Relaxed surfaces of TiSiO4 (F-43m)

Miller indices refer to the conventional cell with roughly a = 8.0 Å. A slab's termination, or an adsorbate's site, needn't be the most stable one. Unless it was free, the lattice is the bulk crystal's, which may come from another functional.

A (110) slab (40 O, 10 Si and 10 Ti atoms), relaxed in r2SCAN with the first 32 atoms held:
60
Lattice="7.8897 0 0 0 11.1577 0 0 0 28.7943" pbc="T T F"
Si 5.917 0 11.608
O 4.983 1.321 11.608
Ti 3.945 2.789 11.608
O 4.983 4.258 11.608
Si 5.917 5.579 11.608
O 4.983 6.9 11.608
Ti 3.945 8.368 11.608
O 4.983 9.837 11.608
O 6.851 0 12.929
O 6.851 5.579 12.929
O 2.907 2.789 13.076
O 2.907 8.368 13.076
Ti 0 0 14.397
O 1.038 1.468 14.397
Si 1.972 2.789 14.397
O 1.038 4.111 14.397
Ti 0 5.579 14.397
O 1.038 7.047 14.397
Si 1.972 8.368 14.397
O 1.038 9.689 14.397
O 2.907 2.789 15.718
O 2.907 8.368 15.718
O 6.851 0 15.865
O 6.851 5.579 15.865
Si 5.917 0 17.187
O 4.983 1.321 17.187
Ti 3.945 2.789 17.187
O 4.983 4.258 17.187
Si 5.917 5.579 17.187
O 4.983 6.9 17.187
Ti 3.945 8.368 17.187
O 4.983 9.837 17.187
O 7.202 6.568 7.651
O 1.017 9.746 8.47
O 1.193 4.472 8.674
O 0.922 1.724 8.901
Ti 0.05 6.083 9.008
Si 1.636 3.092 9.184
Ti 0.486 11.135 9.505
Si 1.564 8.882 9.79
O 0.733 7.554 9.994
O 3.123 8.52 9.988
O 2.906 2.919 10.093
O 6.722 0.053 10.196
O 6.766 5.428 10.275
O 1.309 10.214 10.815
O 1.309 6.523 17.979
O 6.766 0.151 18.519
O 6.722 5.526 18.599
O 2.906 2.66 18.702
O 3.123 8.217 18.806
O 0.733 9.182 18.801
Si 1.564 7.854 19.004
Ti 0.486 5.601 19.29
Si 1.636 2.487 19.611
Ti 0.05 10.653 19.787
O 0.922 3.855 19.893
O 1.193 1.107 20.12
O 1.017 6.99 20.324
O 7.202 10.168 21.144
